Relaxed structures from a DFT study of a single Cu adatom on two layers of pseudomorphic Mo on Ta(110)

They can include metastable forms and reference structures, such as a clean host or a free molecule. Learned potentials proposed many of the starting structures, and made any amorphous part.

A clean slab (Mo32Ta48), relaxed in r2SCAN+rVV10 with the first 32 atoms held:
80
Lattice="11.4114 0 0 -3.8038 10.7588 0 0 0 24.8" pbc="T T F"
Ta 0 0 2
Ta 2.853 0 2
Ta 5.706 0 2
Ta 8.559 0 2
Ta -0.951 2.69 2
Ta 1.902 2.69 2
Ta 4.755 2.69 2
Ta 7.608 2.69 2
Ta -1.902 5.379 2
Ta 0.951 5.379 2
Ta 3.804 5.379 2
Ta 6.657 5.379 2
Ta -2.853 8.069 2
Ta 0 8.069 2
Ta 2.853 8.069 2
Ta 5.706 8.069 2
Ta 0.951 1.345 4.329
Ta 3.804 1.345 4.329
Ta 6.657 1.345 4.329
Ta 9.509 1.345 4.329
Ta 0 4.035 4.329
Ta 2.853 4.035 4.329
Ta 5.706 4.035 4.329
Ta 8.559 4.035 4.329
Ta -0.951 6.724 4.329
Ta 1.902 6.724 4.329
Ta 4.755 6.724 4.329
Ta 7.608 6.724 4.329
Ta -1.902 9.414 4.329
Ta 0.951 9.414 4.329
Ta 3.804 9.414 4.329
Ta 6.657 9.414 4.329
Ta 0 0 6.636
Ta 2.853 0 6.636
Ta 5.706 0 6.636
Ta 8.559 0 6.636
Ta -0.951 2.69 6.636
Ta 1.902 2.69 6.636
Ta 4.755 2.69 6.636
Ta 7.608 2.69 6.636
Ta -1.902 5.379 6.636
Ta 0.951 5.379 6.636
Ta 3.804 5.379 6.636
Ta 6.657 5.379 6.636
Ta -2.853 8.069 6.636
Ta 0 8.069 6.636
Ta 2.853 8.069 6.636
Ta 5.706 8.069 6.636
Mo 0.951 1.345 8.865
Mo 3.804 1.345 8.865
Mo 6.657 1.345 8.865
Mo 9.509 1.345 8.865
Mo 0 4.035 8.865
Mo 2.853 4.035 8.865
Mo 5.706 4.035 8.865
Mo 8.559 4.035 8.865
Mo -0.951 6.724 8.865
Mo 1.902 6.724 8.865
Mo 4.755 6.724 8.865
Mo 7.608 6.724 8.865
Mo -1.902 9.414 8.865
Mo 0.951 9.414 8.865
Mo 3.804 9.414 8.865
Mo 6.657 9.414 8.865
Mo 0 0 10.852
Mo 2.853 0 10.852
Mo 5.706 0 10.852
Mo 8.559 0 10.852
Mo -0.951 2.69 10.852
Mo 1.902 2.69 10.852
Mo 4.755 2.69 10.852
Mo 7.608 2.69 10.852
Mo -1.902 5.379 10.852
Mo 0.951 5.379 10.852
Mo 3.804 5.379 10.852
Mo 6.657 5.379 10.852
Mo -2.853 8.069 10.852
Mo 0 8.069 10.852
Mo 2.853 8.069 10.852
Mo 5.706 8.069 10.852

A clean slab (Mo32Ta48), relaxed in PBEsol with the first 32 atoms held:
80
Lattice="11.3674 0 0 -3.7891 10.7173 0 0 0 24.7043" pbc="T T F"
Ta 0 0 1.992
Ta 2.842 0 1.992
Ta 5.684 0 1.992
Ta 8.525 0 1.992
Ta -0.947 2.679 1.992
Ta 1.895 2.679 1.992
Ta 4.736 2.679 1.992
Ta 7.578 2.679 1.992
Ta -1.895 5.359 1.992
Ta 0.947 5.359 1.992
Ta 3.789 5.359 1.992
Ta 6.631 5.359 1.992
Ta -2.842 8.038 1.992
Ta 0 8.038 1.992
Ta 2.842 8.038 1.992
Ta 5.684 8.038 1.992
Ta 0.947 1.34 4.313
Ta 3.789 1.34 4.313
Ta 6.631 1.34 4.313
Ta 9.473 1.34 4.313
Ta 0 4.019 4.313
Ta 2.842 4.019 4.313
Ta 5.684 4.019 4.313
Ta 8.525 4.019 4.313
Ta -0.947 6.698 4.313
Ta 1.895 6.698 4.313
Ta 4.736 6.698 4.313
Ta 7.578 6.698 4.313
Ta -1.895 9.378 4.313
Ta 0.947 9.378 4.313
Ta 3.789 9.378 4.313
Ta 6.631 9.378 4.313
Ta 0 0 6.61
Ta 2.842 0 6.61
Ta 5.684 0 6.61
Ta 8.525 0 6.61
Ta -0.947 2.679 6.61
Ta 1.895 2.679 6.61
Ta 4.736 2.679 6.61
Ta 7.578 2.679 6.61
Ta -1.895 5.359 6.61
Ta 0.947 5.359 6.61
Ta 3.789 5.359 6.61
Ta 6.631 5.359 6.61
Ta -2.842 8.038 6.61
Ta 0 8.038 6.61
Ta 2.842 8.038 6.61
Ta 5.684 8.038 6.61
Mo 0.947 1.34 8.829
Mo 3.789 1.34 8.829
Mo 6.631 1.34 8.829
Mo 9.473 1.34 8.829
Mo 0 4.019 8.829
Mo 2.842 4.019 8.829
Mo 5.684 4.019 8.829
Mo 8.525 4.019 8.829
Mo -0.947 6.698 8.829
Mo 1.895 6.698 8.829
Mo 4.736 6.698 8.829
Mo 7.578 6.698 8.829
Mo -1.895 9.378 8.829
Mo 0.947 9.378 8.829
Mo 3.789 9.378 8.829
Mo 6.631 9.378 8.829
Mo 0 0 10.802
Mo 2.842 0 10.802
Mo 5.684 0 10.802
Mo 8.525 0 10.802
Mo -0.947 2.679 10.802
Mo 1.895 2.679 10.802
Mo 4.736 2.679 10.802
Mo 7.578 2.679 10.802
Mo -1.895 5.359 10.802
Mo 0.947 5.359 10.802
Mo 3.789 5.359 10.802
Mo 6.631 5.359 10.802
Mo -2.842 8.038 10.802
Mo 0 8.038 10.802
Mo 2.842 8.038 10.802
Mo 5.684 8.038 10.802

A clean slab (Mo32Ta48), relaxed in RPBE with the first 32 atoms held:
80
Lattice="11.5673 0 0 -3.8558 10.9058 0 0 0 25.1388" pbc="T T F"
Ta 0 0 2.027
Ta 2.892 0 2.027
Ta 5.784 0 2.027
Ta 8.675 0 2.027
Ta -0.964 2.726 2.027
Ta 1.928 2.726 2.027
Ta 4.82 2.726 2.027
Ta 7.712 2.726 2.027
Ta -1.928 5.453 2.027
Ta 0.964 5.453 2.027
Ta 3.856 5.453 2.027
Ta 6.748 5.453 2.027
Ta -2.892 8.179 2.027
Ta 0 8.179 2.027
Ta 2.892 8.179 2.027
Ta 5.784 8.179 2.027
Ta 0.964 1.363 4.389
Ta 3.856 1.363 4.389
Ta 6.748 1.363 4.389
Ta 9.639 1.363 4.389
Ta 0 4.09 4.389
Ta 2.892 4.09 4.389
Ta 5.784 4.09 4.389
Ta 8.675 4.09 4.389
Ta -0.964 6.816 4.389
Ta 1.928 6.816 4.389
Ta 4.82 6.816 4.389
Ta 7.712 6.816 4.389
Ta -1.928 9.543 4.389
Ta 0.964 9.543 4.389
Ta 3.856 9.543 4.389
Ta 6.748 9.543 4.389
Ta 0 0 6.724
Ta 2.892 0 6.724
Ta 5.784 0 6.724
Ta 8.675 0 6.724
Ta -0.964 2.726 6.724
Ta 1.928 2.726 6.724
Ta 4.82 2.726 6.724
Ta 7.712 2.726 6.724
Ta -1.928 5.453 6.724
Ta 0.964 5.453 6.724
Ta 3.856 5.453 6.724
Ta 6.748 5.453 6.724
Ta -2.892 8.179 6.724
Ta 0 8.179 6.724
Ta 2.892 8.179 6.724
Ta 5.784 8.179 6.724
Mo 0.964 1.363 8.981
Mo 3.856 1.363 8.981
Mo 6.748 1.363 8.981
Mo 9.639 1.363 8.981
Mo 0 4.09 8.981
Mo 2.892 4.09 8.981
Mo 5.784 4.09 8.981
Mo 8.675 4.09 8.981
Mo -0.964 6.816 8.981
Mo 1.928 6.816 8.981
Mo 4.82 6.816 8.981
Mo 7.712 6.816 8.981
Mo -1.928 9.543 8.981
Mo 0.964 9.543 8.981
Mo 3.856 9.543 8.981
Mo 6.748 9.543 8.981
Mo 0 0 10.969
Mo 2.892 0 10.969
Mo 5.784 0 10.969
Mo 8.675 0 10.969
Mo -0.964 2.726 10.969
Mo 1.928 2.726 10.969
Mo 4.82 2.726 10.969
Mo 7.712 2.726 10.969
Mo -1.928 5.453 10.969
Mo 0.964 5.453 10.969
Mo 3.856 5.453 10.969
Mo 6.748 5.453 10.969
Mo -2.892 8.179 10.969
Mo 0 8.179 10.969
Mo 2.892 8.179 10.969
Mo 5.784 8.179 10.969
